Relaxed structures: Cu6Sn5 with Zn on 5 of 10 Sn sites

The cell and atoms relaxed within their starting symmetry. The learned potential PET-MAD chose the sites of any additives.

The crystal (Cu12Sn5Zn5), relaxed in r2SCAN:
22
Lattice="6.3791 0.1223 0.0457 2.6167 5.8511 0.016 1.295 0.8117 9.4552" pbc="T T T"
Zn 4.901 4.458 0.36
Cu 1.986 1.15 0.972
Sn 7.847 3.896 1.39
Cu 3.838 2.654 1.846
Zn 5.943 1.453 2.331
Cu 3.529 5.172 2.316
Cu 5.738 3.872 2.87
Sn 2.977 0.667 3.36
Cu 7.763 5.07 3.801
Sn 3.636 3.656 4.448
Cu 6.964 0.624 4.736
Zn 6.66 3.185 5.143
Cu 2.456 1.695 5.738
Sn 7.273 6.114 6.168
Cu 4.59 2.886 6.723
Cu 6.739 1.623 7.128
Zn 4.373 5.348 7.169
Cu 6.484 4.12 7.638
Sn 2.423 2.845 8.142
Cu 8.353 5.607 8.522
Zn 5.452 2.307 9.147
Cu 3.921 6.64 9.466
